Relaxed point defects in InAs (F-43m)

Each is one defect in a periodic cell, named by the atoms that it adds and removes. Nearby atoms may have rearranged, and its site needn't be the most stable one. Unless it was free, the lattice is the bulk crystal's, which may come from another functional.

Mg in place of one In atom (As64In63Mg, charge -1), relaxed in r2SCAN+rVV10:
128
Lattice="-12.165 0 12.165 0 12.165 12.165 -12.165 12.165 0" pbc="T T T"
In -6.078 6.08 0.004
In -9.133 6.098 3.033
As -10.648 10.649 4.544
As -13.689 13.686 4.545
As -4.562 4.563 4.562
As -7.603 7.607 4.562
In -6.082 0.005 6.083
In -12.162 6.08 6.087
In -6.082 6.085 6.082
In -0.003 6.078 6.077
In -9.132 9.137 6.071
In -12.168 12.167 6.064
In -6.082 12.164 6.083
In -15.199 15.202 6.074
As -7.603 4.563 7.603
As -10.637 7.606 7.602
As -4.561 7.605 7.604
As -13.686 10.645 7.598
As -7.603 10.64 7.604
As -16.727 13.694 7.604
As -10.646 13.686 7.596
As -13.691 16.729 7.605
In -9.13 6.076 9.131
In -12.168 9.122 9.12
In -6.069 9.136 9.133
In -15.209 12.164 9.121
In -9.122 12.169 9.12
In -18.256 15.203 9.132
In -12.162 15.211 9.121
In -15.195 18.264 9.134
As -10.644 4.549 10.643
As -13.686 7.598 10.644
As -7.602 7.606 10.637
As -16.732 10.645 10.644
As -10.643 10.643 10.643
As -4.543 10.647 10.649
As -19.782 13.688 10.644
As -13.687 13.688 10.643
As -7.597 13.686 10.645
As -16.724 16.73 10.639
As -10.645 16.734 10.646
As -13.681 19.789 10.648
In -12.167 6.065 12.164
In -6.087 6.079 12.161
In -15.209 9.122 12.163
In -9.121 9.121 12.167
In -18.264 12.167 12.165
In -12.165 12.166 12.165
In -6.067 12.164 12.166
In -21.315 15.184 12.196
In -15.208 15.211 12.168
In -9.121 15.21 12.163
In -12.163 18.269 12.167
In -15.189 21.306 12.203
Mg -12.164 24.303 12.165
As -22.851 13.651 13.643
As -13.689 4.549 13.684
As -16.728 7.606 13.693
As -10.646 7.596 13.684
As -13.687 10.643 13.688
As -7.599 10.644 13.687
As -19.784 10.65 13.685
As -16.732 13.687 13.686
As -10.643 13.688 13.688
As -4.548 13.686 13.685
As -19.77 16.724 13.678
As -13.684 16.734 13.686
As -7.605 16.729 13.692
As -16.734 19.76 13.678
As -10.646 19.792 13.685
As -13.664 22.839 13.661
In -15.2 6.076 15.199
In -18.258 9.137 15.2
In -12.162 9.121 15.209
In -21.314 12.208 15.182
In -15.209 12.169 15.21
In -9.121 12.163 15.21
In -24.302 15.182 15.178
In -18.255 15.209 15.21
In -12.168 15.209 15.21
In -6.074 15.202 15.198
In -21.288 18.239 15.208
In -15.208 18.255 15.21
In -18.241 21.285 15.208
In -12.203 21.311 15.191
In -15.192 24.299 15.188
As -13.692 7.606 16.728
As -16.725 10.64 16.729
As -10.644 10.644 16.733
As -19.767 13.678 16.729
As -13.683 13.684 16.735
As -7.603 13.693 16.727
As -22.82 16.722 16.722
As -16.725 16.725 16.727
As -10.638 16.729 16.726
As -19.77 19.767 16.725
As -13.677 19.762 16.734
As -16.733 22.815 16.731
In -21.287 15.209 18.239
In -18.247 18.247 18.248
In -15.209 21.286 18.241
In -15.196 9.136 18.262
In -12.163 12.164 18.267
In -15.208 15.208 18.257
In -9.132 15.201 18.256
In -21.285 21.286 18.254
As -13.679 10.645 19.789
As -16.725 13.675 19.769
As -10.642 13.686 19.784
As -19.769 16.725 19.769
As -13.676 16.724 19.771
As -22.814 19.758 19.76
As -16.726 19.768 19.77
As -19.763 22.816 19.764
In -15.179 12.201 21.315
In -18.239 15.207 21.285
In -12.196 15.181 21.315
In -15.208 18.239 21.286
In -21.284 18.254 21.287
In -24.286 21.305 21.305
In -18.254 21.286 21.287
In -21.303 24.3 21.307
As -16.726 16.725 22.817
As -19.761 19.762 22.818
As -22.831 22.838 22.832
As -13.644 13.648 22.853
In -15.183 15.182 24.296
In -21.303 21.311 24.296

Li in place of one In atom (As27In26Li, charge -2), relaxed in r2SCAN+rVV10:
54
Lattice="9.1237 0 -9.1237 0 9.1237 -9.1237 9.1237 9.1237 0" pbc="T T T"
In 12.095 12.104 -18.205
In 15.23 15.243 -18.164
As 10.481 10.518 -16.897
As 16.776 16.807 -16.772
As 13.66 13.652 -16.747
In 12.087 9.212 -15.286
In 9.171 12.102 -15.282
In 15.187 12.17 -15.188
In 12.164 15.183 -15.205
In 18.173 15.243 -15.227
In 15.225 18.198 -15.226
As 10.638 7.614 -13.714
As 13.679 10.605 -13.691
As 7.588 10.658 -13.702
As 10.622 13.653 -13.711
As 16.744 13.657 -13.667
As 13.683 16.713 -13.686
In 12.168 6.133 -12.159
In 9.119 9.135 -12.186
In 12.18 12.169 -12.185
In 15.206 15.187 -12.166
In 15.277 9.222 -12.089
In 18.203 12.116 -12.094
In 9.209 15.245 -12.136
In 12.148 18.2 -12.14
As 10.657 4.567 -10.656
As 4.554 10.659 -10.66
As 7.602 7.605 -10.647
As 13.717 7.619 -10.632
As 10.643 10.648 -10.645
As 7.611 13.729 -10.636
As 13.704 13.656 -10.63
As 10.606 16.806 -10.587
As 16.875 10.544 -10.488
In 15.271 12.117 -9.162
In 12.149 15.241 -9.193
In 9.124 6.07 -9.122
In 6.068 9.136 -9.126
In 12.183 9.136 -9.116
In 9.127 12.192 -9.121
Li 9.104 18.08 -9.143
As 7.592 4.567 -7.588
As 4.539 7.614 -7.608
As 10.643 7.606 -7.6
As 7.605 10.65 -7.6
As 13.698 10.659 -7.587
As 10.642 13.725 -7.604
In 3.035 3.071 -6.085
In 6.091 6.132 -6.075
In 9.13 9.137 -6.056
As 4.564 4.591 -4.558
As 7.614 7.619 -4.524
As 10.659 10.661 -4.543
In 6.099 3.073 -3.03

Sn in place of one As atom (As26In27Sn, atomic moments summing to 0.6 μB), loosely relaxed in r2SCAN+rVV10:
54
Lattice="9.1237 0 -9.1237 0 9.1237 -9.1237 9.1237 9.1237 0" pbc="T T T"
Sn 10.634 10.632 -16.742
As 13.712 13.71 -16.72
As 16.705 16.697 -16.733
In 9.12 6.085 -15.203
In 15.2 12.156 -15.202
As 10.644 7.574 -13.667
As 7.6 10.632 -13.689
As 13.696 10.626 -13.68
As 10.656 13.707 -13.663
As 16.723 13.676 -13.689
As 13.688 16.728 -13.684
In 9.134 9.123 -12.165
In 15.205 9.139 -12.174
In 12.174 12.155 -12.175
In 18.24 12.16 -12.164
In 15.206 15.2 -12.168
As 10.63 4.598 -10.686
As 7.592 7.611 -10.654
As 13.695 7.6 -10.651
As 16.709 10.627 -10.67
As 13.685 13.675 -10.652
As 10.644 16.693 -10.671
As 4.558 10.638 -10.647
As 10.646 10.643 -10.645
As 7.607 13.673 -10.647
In 12.205 3.168 -9.18
In 3.05 6.084 -9.13
In 9.119 6.102 -9.135
In 6.081 9.127 -9.114
In 12.171 9.123 -9.131
In 9.132 12.167 -9.118
In 15.212 12.156 -9.139
As 7.572 4.591 -7.625
As 4.58 7.578 -7.604
As 10.645 7.603 -7.609
As 7.605 10.643 -7.603
As 13.687 10.642 -7.61
As 10.648 13.689 -7.603
In 6.081 6.095 -6.079
In 12.168 6.094 -6.083
In 9.124 9.123 -6.081
In 15.205 9.118 -6.097
In 12.165 12.165 -6.088
In 9.07 3.16 -6.036
In 3.074 9.078 -6.043
As 4.565 4.553 -4.568
As 7.602 7.599 -4.562
As 10.644 10.644 -4.565
In 3.057 6.097 -3.051
In 6.083 3.054 -3.043
In 9.12 6.086 -3.043
In 12.155 9.12 -3.043
In 9.071 9.064 -0.061
In 6.088 6.086 -0.011

Sn in place of one As atom (As63In64Sn, charge -1), relaxed in r2SCAN+rVV10:
128
Lattice="-12.165 0 12.165 0 12.165 12.165 -12.165 12.165 0" pbc="T T T"
In -6.076 3.043 3.042
In -9.124 6.093 3.041
In -12.169 9.14 3.048
In -15.194 12.162 3.047
In -0.056 3.079 3.09
In -9.086 12.118 3.079
As -4.561 4.569 4.567
As -7.599 7.608 4.566
As -10.633 10.614 4.595
As -13.727 13.699 4.603
In -9.124 3.043 6.09
In -3.063 3.045 6.104
In -12.17 6.083 6.088
In -6.084 6.086 6.081
In -15.206 9.122 6.083
In -9.126 9.111 6.098
In -18.247 12.16 6.086
In -12.167 12.165 6.069
As -7.598 4.569 7.604
As -10.653 7.606 7.602
As -4.561 7.605 7.604
As -13.683 10.645 7.603
As -7.597 10.642 7.6
As -16.728 13.676 7.604
As -10.646 13.687 7.598
As -13.689 16.733 7.602
In -12.163 3.041 9.146
In -6.064 3.045 9.105
In -15.205 6.079 9.126
In -9.126 6.103 9.106
In -3.038 6.086 9.125
In -18.248 9.123 9.125
In -12.169 9.121 9.124
In -6.082 9.128 9.125
In -21.286 12.164 9.141
In -15.208 12.161 9.123
In -9.123 12.167 9.116
In -12.165 15.209 9.118
As -10.625 4.596 10.613
As -13.682 7.598 10.65
As -7.597 7.603 10.639
As -16.727 10.645 10.648
As -10.642 10.644 10.643
As -4.557 10.642 10.64
As -19.73 13.701 10.607
As -13.688 13.688 10.644
As -7.6 13.684 10.643
As -16.726 16.734 10.639
As -10.646 16.731 10.644
As -13.689 19.772 10.642
In -9.071 3.087 12.116
In -0.039 12.115 12.128
In -15.187 3.042 12.166
In -18.243 6.084 12.161
In -12.163 6.064 12.167
In -6.061 6.104 12.166
In -21.284 9.14 12.162
In -15.207 9.121 12.161
In -9.122 9.118 12.165
In -3.055 9.111 12.168
In -18.262 12.166 12.164
In -12.167 12.163 12.164
In -6.071 12.168 12.166
In -15.212 15.209 12.166
In -9.121 15.209 12.163
In -12.163 18.26 12.168
As -13.72 4.596 13.704
As -16.729 7.606 13.677
As -10.644 7.598 13.685
As -19.736 10.613 13.698
As -13.688 10.643 13.688
As -7.599 10.644 13.684
Sn -22.81 13.7 13.685
As -16.732 13.686 13.684
As -10.644 13.686 13.686
As -4.553 13.687 13.69
As -13.686 16.731 13.685
As -7.602 16.73 13.688
As -19.731 16.763 13.667
As -16.724 19.772 13.695
As -10.644 19.78 13.688
As -13.719 22.777 13.678
In -15.225 6.103 15.204
In -18.232 9.111 15.205
In -12.166 9.117 15.208
In -15.214 12.167 15.207
In -9.122 12.163 15.209
In -18.267 15.206 15.205
In -12.167 15.209 15.209
In -21.293 18.225 15.203
In -15.212 18.248 15.212
In -18.25 21.283 15.212
As -13.691 7.602 16.732
As -16.729 10.641 16.733
As -10.647 10.643 16.73
As -13.687 13.684 16.73
As -7.601 13.687 16.73
As -16.731 16.72 16.725
As -10.642 16.73 16.729
As -19.775 19.759 16.722
As -13.685 19.765 16.727
As -16.729 22.807 16.727
As -19.742 13.669 16.753
As -22.831 16.758 16.758
In -15.205 9.127 18.247
In -21.292 15.205 18.226
In -18.249 18.244 18.247
In -21.285 21.284 18.248
In -12.162 6.101 18.264
In -18.233 12.173 18.261
In -12.165 12.167 18.258
In -15.209 15.21 18.252
As -13.69 10.641 19.772
As -16.726 13.691 19.769
As -10.642 13.687 19.777
As -19.773 16.72 19.763
As -13.682 16.72 19.773
As -22.801 19.77 19.769
As -16.727 19.765 19.769
As -19.771 22.808 19.77
In -12.163 9.109 21.273
In -15.218 12.173 21.277
In -18.245 15.21 21.284
In -21.284 18.248 21.283
As -13.71 13.669 22.786
As -16.725 16.72 22.812
As -19.769 19.765 22.81
As -22.821 22.776 22.777

Sn in place of one As atom (As63In64Sn, charge +1), relaxed in r2SCAN+rVV10:
128
Lattice="-12.165 0 12.165 0 12.165 12.165 -12.165 12.165 0" pbc="T T T"
In -3.026 0.016 3.016
In -9.126 6.086 3.039
In -12.163 9.133 3.038
In -6.075 9.114 3.049
In -9.076 12.129 3.102
As -13.653 13.702 4.528
As -4.558 4.558 4.553
As -7.598 7.591 4.566
As -10.634 10.612 4.59
In -6.085 0.014 6.077
In -3.032 3.056 6.072
In -6.078 6.079 6.084
In -15.203 9.139 6.078
In -9.114 9.111 6.093
In -12.145 12.18 6.068
In -6.06 12.167 6.106
As -7.61 4.559 7.604
As -10.66 7.615 7.597
As -4.562 7.596 7.603
As -7.598 10.639 7.604
As -13.688 10.672 7.589
As -16.727 13.691 7.602
As -10.637 13.69 7.603
As -13.679 16.721 7.6
In -9.146 0.014 9.135
In -6.094 3.056 9.13
In -15.211 6.096 9.118
In -9.12 6.125 9.093
In -3.047 6.076 9.12
In -18.251 9.139 9.127
In -6.08 9.13 9.124
In -0.011 9.108 9.111
In -12.17 9.152 9.11
In -15.204 12.18 9.127
In -9.118 12.168 9.122
In -12.157 15.208 9.127
As -10.675 4.624 10.596
As -13.705 7.642 10.626
As -7.602 7.604 10.645
As -4.56 10.641 10.642
As -16.744 10.673 10.644
As -10.643 10.651 10.642
As -13.683 13.692 10.646
As -7.6 13.689 10.642
As -10.641 16.73 10.644
As -13.692 19.752 10.638
As -19.802 13.702 10.675
As -16.732 16.72 10.652
In -9.094 3.232 12.122
In -12.182 6.137 12.148
In -0.046 12.127 12.106
In -6.056 6.12 12.162
In -21.29 9.135 12.167
In -9.122 9.137 12.164
In -3.049 9.112 12.155
In -15.22 9.153 12.16
In -18.265 12.183 12.188
In -12.164 12.171 12.166
In -6.08 12.169 12.159
In -15.202 15.209 12.172
In -9.122 15.209 12.163
In -12.163 18.25 12.166
As -13.727 4.619 13.657
As -16.732 7.615 13.669
As -10.643 7.613 13.686
As -19.747 10.618 13.699
As -13.687 10.651 13.686
As -7.601 10.652 13.684
Sn -22.808 13.683 13.685
As -16.726 13.69 13.692
As -10.644 13.689 13.685
As -4.561 13.693 13.677
As -13.685 16.73 13.689
As -7.603 16.731 13.682
As -19.727 16.78 13.714
As -16.722 19.778 13.7
As -10.644 19.77 13.684
As -13.708 22.78 13.672
In -12.197 3.231 15.245
In -15.234 6.123 15.207
In -9.106 6.133 15.224
In -12.165 9.137 15.207
In -6.069 9.152 15.209
In -15.207 12.168 15.212
In -9.125 12.172 15.205
In -18.248 15.199 15.221
In -12.167 15.209 15.207
In -6.086 15.21 15.197
In -15.205 18.25 15.211
As -13.685 7.604 16.726
As -16.727 10.64 16.729
As -10.645 10.651 16.728
As -13.688 13.689 16.729
As -7.605 13.693 16.723
As -16.729 16.732 16.73
As -10.648 16.731 16.726
As -19.749 19.805 16.744
As -13.687 19.774 16.727
As -16.711 22.837 16.726
As -19.733 13.672 16.763
As -22.779 16.786 16.774
In -15.207 9.129 18.247
In -12.17 12.168 18.249
In -21.271 15.201 18.25
In -15.208 15.214 18.248
In -9.132 15.21 18.243
In -12.17 18.251 18.245
In -12.169 6.122 18.276
In -9.12 9.151 18.259
In -18.242 18.259 18.252
As -13.689 10.64 19.767
As -16.725 13.695 19.769
As -10.651 13.692 19.767
As -19.763 16.734 19.768
As -13.691 16.735 19.768
As -22.794 19.777 19.772
As -16.727 19.787 19.767
As -19.767 22.836 19.78
In -15.224 12.169 21.269
In -18.245 15.214 21.288
In -12.181 15.203 21.286
In -21.283 18.25 21.29
As -13.716 13.673 22.776
As -16.724 16.734 22.805
As -19.767 19.774 22.809
As -22.821 22.774 22.779
In -15.205 15.202 24.314
In -18.248 18.251 24.324

Cr in place of one In atom (As27CrIn26, charge +3), relaxed in r2SCAN+rVV10:
54
Lattice="9.1237 0 -9.1237 0 9.1237 -9.1237 9.1237 9.1237 0" pbc="T T T"
As 10.429 10.448 -16.952
As 16.871 16.867 -16.881
As 13.689 13.687 -16.714
As 10.635 7.616 -13.672
As 7.619 10.613 -13.67
As 13.688 10.698 -13.681
As 10.657 13.689 -13.681
As 16.723 13.686 -13.683
As 13.687 16.721 -13.684
In 6.085 6.088 -12.16
In 9.129 9.117 -12.128
In 12.146 12.17 -12.139
As 10.629 4.588 -10.632
As 7.595 7.598 -10.65
As 13.668 7.613 -10.642
As 4.58 10.614 -10.628
As 10.642 10.639 -10.643
As 7.616 13.656 -10.631
As 13.686 13.684 -10.647
As 10.503 16.869 -10.487
As 16.926 10.465 -10.437
In 6.071 3.063 -9.068
In 3.042 6.093 -9.076
In 9.121 6.124 -9.125
In 6.119 9.118 -9.115
In 12.128 9.113 -9.132
In 9.122 12.131 -9.123
Cr 9.12 18.21 -9.127
As 7.615 4.587 -7.618
As 4.579 7.615 -7.609
As 10.647 7.594 -7.6
As 7.604 10.639 -7.601
As 13.667 10.608 -7.623
As 10.627 13.657 -7.618
In 6.083 0.036 -6.081
In 3.049 3.052 -6.074
In 9.07 3.078 -6.057
In 0.04 6.097 -6.085
In 6.069 6.087 -6.061
In 12.163 6.094 -6.085
In 3.058 9.108 -6.066
In 9.117 9.113 -6.116
In 6.108 12.171 -6.098
As 4.559 4.549 -4.564
As 7.608 7.613 -4.574
As 10.625 10.609 -4.578
In 0.053 3.063 -3.052
In 3.057 6.087 -3.059
In 3.044 0.036 -3.04
In 6.076 3.058 -3.05
In 9.085 6.1 -3.03
In 6.082 9.112 -3.041
In 3.065 3.078 -0.057
In 6.086 6.096 -0.045

Cr in place of one In atom (As27CrIn26, charge +1, atomic moments summing to 2 μB), loosely relaxed in r2SCAN+rVV10:
54
Lattice="9.1237 0 -9.1237 0 9.1237 -9.1237 9.1237 9.1237 0" pbc="T T T"
As 10.498 10.52 -16.879
As 16.798 16.825 -16.799
As 13.673 13.668 -16.73
In 9.134 6.103 -15.205
In 12.14 9.14 -15.232
As 10.647 7.613 -13.683
As 7.607 10.64 -13.671
As 13.685 10.656 -13.686
As 10.641 13.669 -13.698
As 16.729 13.672 -13.676
As 13.684 16.713 -13.686
In 6.089 6.081 -12.158
In 9.128 9.121 -12.151
In 12.159 12.167 -12.16
In 15.232 9.142 -12.136
As 10.645 4.575 -10.647
As 7.605 7.6 -10.644
As 13.682 7.614 -10.643
As 4.58 10.64 -10.641
As 10.642 10.645 -10.642
As 7.613 13.692 -10.634
As 13.693 13.672 -10.642
As 10.578 16.823 -10.567
As 16.866 10.532 -10.497
In 6.102 3.028 -9.091
In 3.043 6.101 -9.105
In 9.123 6.09 -9.124
In 15.208 6.1 -9.131
In 6.099 9.122 -9.12
In 12.151 9.12 -9.125
In 9.125 12.16 -9.122
Cr 9.12 18.168 -9.129
As 7.601 4.576 -7.6
As 4.569 7.614 -7.6
As 10.641 7.598 -7.604
As 7.606 10.645 -7.604
As 13.667 10.641 -7.606
As 10.634 13.691 -7.61
In 6.078 0.037 -6.078
In 9.1 3.021 -6.108
In 3.037 3.064 -6.082
In 6.076 6.094 -6.066
In 12.159 6.079 -6.089
In 9.121 9.12 -6.093
In 6.089 12.167 -6.087
As 4.563 4.56 -4.561
As 7.604 7.614 -4.559
As 10.639 10.64 -4.576
In 3.046 0.037 -3.042
In 0.026 3.025 -3.017
In 6.091 3.064 -3.036
In 3.055 6.094 -3.05
In 9.121 6.1 -3.037
In 3.018 3.022 -0.029

Cr in place of one In atom (As27CrIn26, charge -1, atomic moments summing to 3.3 μB), loosely relaxed in r2SCAN+rVV10:
54
Lattice="9.1237 0 -9.1237 0 9.1237 -9.1237 9.1237 9.1237 0" pbc="T T T"
In 12.127 12.148 -18.203
In 15.232 15.223 -18.224
As 10.536 10.561 -16.829
As 16.831 16.76 -16.815
As 13.678 13.69 -16.728
In 6.143 9.119 -15.255
In 12.12 9.184 -15.247
In 9.169 12.152 -15.237
In 15.193 12.172 -15.197
In 12.179 15.22 -15.194
In 18.231 15.216 -15.218
As 10.651 7.603 -13.7
As 13.681 10.632 -13.69
As 7.616 10.65 -13.694
As 10.649 13.689 -13.691
As 16.72 13.689 -13.681
As 13.686 16.771 -13.684
In 12.171 6.099 -12.162
In 9.129 9.118 -12.172
In 6.081 12.16 -12.163
In 12.177 12.171 -12.174
In 15.194 15.219 -12.172
In 2.987 9.121 -12.109
In 15.244 9.184 -12.13
In 18.209 12.158 -12.135
In 9.147 15.219 -12.146
As 10.651 4.559 -10.651
As 7.603 7.602 -10.641
As 13.707 7.606 -10.648
As 4.549 10.648 -10.631
As 10.649 10.642 -10.648
As 16.82 10.576 -10.558
As 7.602 13.68 -10.647
As 13.69 13.689 -10.643
As 10.55 16.759 -10.548
In 15.241 12.152 -9.159
In 9.123 6.068 -9.122
In 6.073 9.119 -9.116
In 12.176 9.118 -9.128
In 9.125 12.166 -9.122
In 12.145 15.219 -9.137
Cr 9.112 18.208 -9.138
As 7.597 4.557 -7.594
As 4.543 7.605 -7.596
As 10.642 7.601 -7.605
As 7.598 10.643 -7.599
As 13.7 10.642 -7.613
As 10.649 13.675 -7.595
In 3.048 3.031 -6.078
In 6.082 6.098 -6.078
In 9.119 9.119 -6.073
As 4.562 4.559 -4.561
As 10.631 10.647 -4.55
As 7.599 7.604 -4.543

Cr in place of one In atom (As27CrIn26, charge -3, atomic moments summing to 2 μB), relaxed in r2SCAN+rVV10:
54
Lattice="9.1237 0 -9.1237 0 9.1237 -9.1237 9.1237 9.1237 0" pbc="T T T"
In 12.149 12.174 -18.196
As 16.989 16.708 -16.969
As 10.556 10.612 -16.802
As 13.687 13.726 -16.711
In 15.365 18.113 -15.363
In 12.114 9.183 -15.25
In 9.174 12.182 -15.211
In 15.183 12.172 -15.198
In 12.221 15.266 -15.151
As 10.644 7.597 -13.711
As 7.608 10.631 -13.746
As 13.685 10.621 -13.686
As 10.667 13.727 -13.679
As 16.704 13.726 -13.7
As 13.69 16.888 -13.68
In 12.176 6.112 -12.156
In 9.118 9.135 -12.191
In 6.045 12.082 -12.194
In 12.178 12.171 -12.182
In 18.202 12.197 -12.158
In 15.154 15.263 -12.217
In 15.256 9.186 -12.118
In 9.121 15.187 -12.113
In 11.992 18.113 -12.019
As 7.588 7.611 -10.656
As 10.658 10.635 -10.654
As 7.566 13.607 -10.679
As 13.675 13.725 -10.661
As 10.649 4.574 -10.64
As 13.73 7.604 -10.632
As 4.488 10.624 -10.642
As 16.811 10.631 -10.571
As 10.39 16.708 -10.392
In 15.222 12.189 -9.17
Cr 9.118 0.055 -9.129
In 9.127 6.107 -9.119
In 6.048 9.135 -9.13
In 12.199 9.138 -9.117
In 9.12 12.15 -9.127
In 6.142 15.191 -9.119
In 12.11 15.194 -9.118
As 7.605 4.573 -7.597
As 4.526 7.598 -7.604
As 10.664 7.616 -7.588
As 7.587 10.636 -7.594
As 13.756 10.635 -7.607
As 10.677 13.607 -7.573
In 6.085 6.114 -6.077
In 9.128 9.138 -6.057
In 12.201 12.093 -6.052
In 9.135 15.19 -6.13
As 4.565 4.558 -4.56
As 7.613 7.605 -4.526
As 10.635 10.641 -4.503

Cr in place of one In atom (As27CrIn26, charge -2, atomic moments summing to 3.8 μB), loosely relaxed in r2SCAN+rVV10:
54
Lattice="9.1237 0 -9.1237 0 9.1237 -9.1237 9.1237 9.1237 0" pbc="T T T"
In 12.112 12.114 -18.202
In 15.23 15.24 -18.177
As 10.515 10.539 -16.857
As 16.768 16.805 -16.768
As 13.666 13.663 -16.741
In 12.108 9.2 -15.265
In 9.17 12.115 -15.259
In 15.187 12.172 -15.188
In 12.162 15.181 -15.205
In 18.185 15.243 -15.231
In 15.219 18.211 -15.215
As 10.641 7.61 -13.711
As 13.682 10.617 -13.687
As 7.592 10.655 -13.695
As 10.626 13.665 -13.701
As 16.739 13.667 -13.673
As 13.685 16.706 -13.688
In 12.165 6.117 -12.159
In 9.124 9.13 -12.181
In 12.181 12.174 -12.184
In 15.208 15.186 -12.166
In 12.158 18.21 -12.153
In 15.261 9.201 -12.106
In 18.203 12.119 -12.114
In 6.1 12.192 -12.15
In 9.191 15.244 -12.134
As 10.654 4.554 -10.655
As 4.553 10.656 -10.657
As 7.603 7.602 -10.644
As 13.712 7.611 -10.636
As 10.646 10.648 -10.645
As 7.61 13.726 -10.635
As 13.7 13.667 -10.634
As 10.611 16.804 -10.6
As 16.846 10.553 -10.519
In 15.253 12.123 -9.163
In 12.145 15.24 -9.184
In 9.124 6.063 -9.122
In 6.066 9.131 -9.125
In 12.184 9.131 -9.119
In 9.125 12.187 -9.121
Cr 9.118 18.143 -9.134
As 7.592 4.555 -7.591
As 4.54 7.61 -7.607
As 10.644 7.602 -7.603
As 7.602 10.648 -7.601
As 13.694 10.656 -7.589
As 10.64 13.723 -7.608
In 3.03 3.068 -6.089
In 6.089 6.119 -6.079
In 9.127 9.13 -6.062
As 4.564 4.58 -4.559
As 7.609 7.613 -4.531
As 10.656 10.655 -4.55

Cr in place of one In atom (As27CrIn26, atomic moments summing to 2.7 μB), loosely relaxed in r2SCAN+rVV10:
54
Lattice="9.1237 0 -9.1237 0 9.1237 -9.1237 9.1237 9.1237 0" pbc="T T T"
As 10.581 10.5 -16.784
As 16.813 16.838 -16.824
As 13.686 13.687 -16.736
In 9.12 6.134 -15.222
In 12.179 9.147 -15.19
In 9.15 12.125 -15.221
In 12.166 15.203 -15.207
As 10.656 7.606 -13.674
As 7.607 10.644 -13.673
As 13.686 10.675 -13.685
As 10.639 13.687 -13.685
As 16.736 13.689 -13.685
As 13.686 16.728 -13.685
In 6.083 6.079 -12.16
In 12.157 6.066 -12.155
In 9.127 9.12 -12.154
In 15.19 9.138 -12.183
In 12.16 12.18 -12.155
As 13.673 7.604 -10.656
As 10.639 4.526 -10.637
As 7.609 7.591 -10.638
As 16.784 10.489 -10.588
As 4.573 10.642 -10.639
As 10.64 10.648 -10.64
As 7.608 13.705 -10.641
As 13.686 13.687 -10.629
As 10.547 16.835 -10.557
Cr 9.124 0.027 -9.126
In 3.023 6.134 -9.121
In 9.124 6.062 -9.123
In 15.222 6.127 -9.12
In 6.094 9.119 -9.119
In 12.156 9.118 -9.127
In 3.022 12.122 -9.099
In 15.23 12.121 -9.135
In 9.124 12.179 -9.123
As 7.611 4.526 -7.606
As 4.574 7.607 -7.589
As 10.638 7.59 -7.609
As 7.608 10.648 -7.607
As 13.671 10.642 -7.606
As 10.638 13.706 -7.606
In 6.1 0.023 -6.097
In 3.036 3.064 -6.086
In 6.093 6.067 -6.089
In 9.122 9.119 -6.091
In 6.09 12.18 -6.089
As 4.562 4.559 -4.561
As 7.593 7.603 -4.574
As 10.64 10.643 -4.574
In 3.025 0.022 -3.023
In 6.089 3.06 -3.032
In 9.132 6.124 -3.028
In 9.107 12.124 -3.019

Co in place of one In atom (As27CoIn26, atomic moments summing to 1.9 μB), relaxed in r2SCAN+rVV10:
54
Lattice="9.1237 0 -9.1237 0 9.1237 -9.1237 9.1237 9.1237 0" pbc="T T T"
In 12.111 12.128 -18.215
In 15.244 15.247 -18.226
As 10.49 10.496 -16.879
As 16.849 16.83 -16.845
As 13.68 13.679 -16.742
In 12.111 9.182 -15.259
In 9.157 12.129 -15.259
In 15.194 12.175 -15.196
In 12.171 15.205 -15.201
In 18.229 15.248 -15.238
As 10.652 7.605 -13.7
As 7.614 10.645 -13.691
As 13.683 10.623 -13.687
As 10.63 13.678 -13.689
As 16.738 13.681 -13.684
As 13.684 16.746 -13.687
In 12.168 6.102 -12.162
In 9.131 9.122 -12.169
In 12.176 12.175 -12.175
In 15.199 15.208 -12.169
In 15.258 9.184 -12.113
In 18.216 12.134 -12.114
In 9.149 15.246 -12.129
As 10.648 4.55 -10.648
As 7.602 7.597 -10.645
As 13.705 7.607 -10.649
As 4.555 10.643 -10.633
As 10.649 10.645 -10.65
As 7.604 13.687 -10.645
As 13.688 13.681 -10.629
As 16.875 10.504 -10.496
As 10.525 16.83 -10.522
In 15.258 12.132 -9.151
In 9.124 6.074 -9.123
In 6.078 9.122 -9.116
In 12.171 9.122 -9.129
In 9.125 12.17 -9.123
In 12.131 15.25 -9.138
Co 9.119 18.199 -9.128
As 7.6 4.551 -7.598
As 4.548 7.605 -7.593
As 10.645 7.598 -7.602
As 7.598 10.645 -7.597
As 13.693 10.642 -7.611
As 10.646 13.685 -7.601
In 6.129 0.009 -6.124
In 3.043 3.048 -6.079
In 6.085 6.101 -6.078
In 9.118 9.122 -6.075
As 4.563 4.561 -4.559
As 10.634 10.644 -4.553
As 7.598 7.606 -4.541
In 2.998 0.009 -2.995
In 6.085 3.048 -3.038
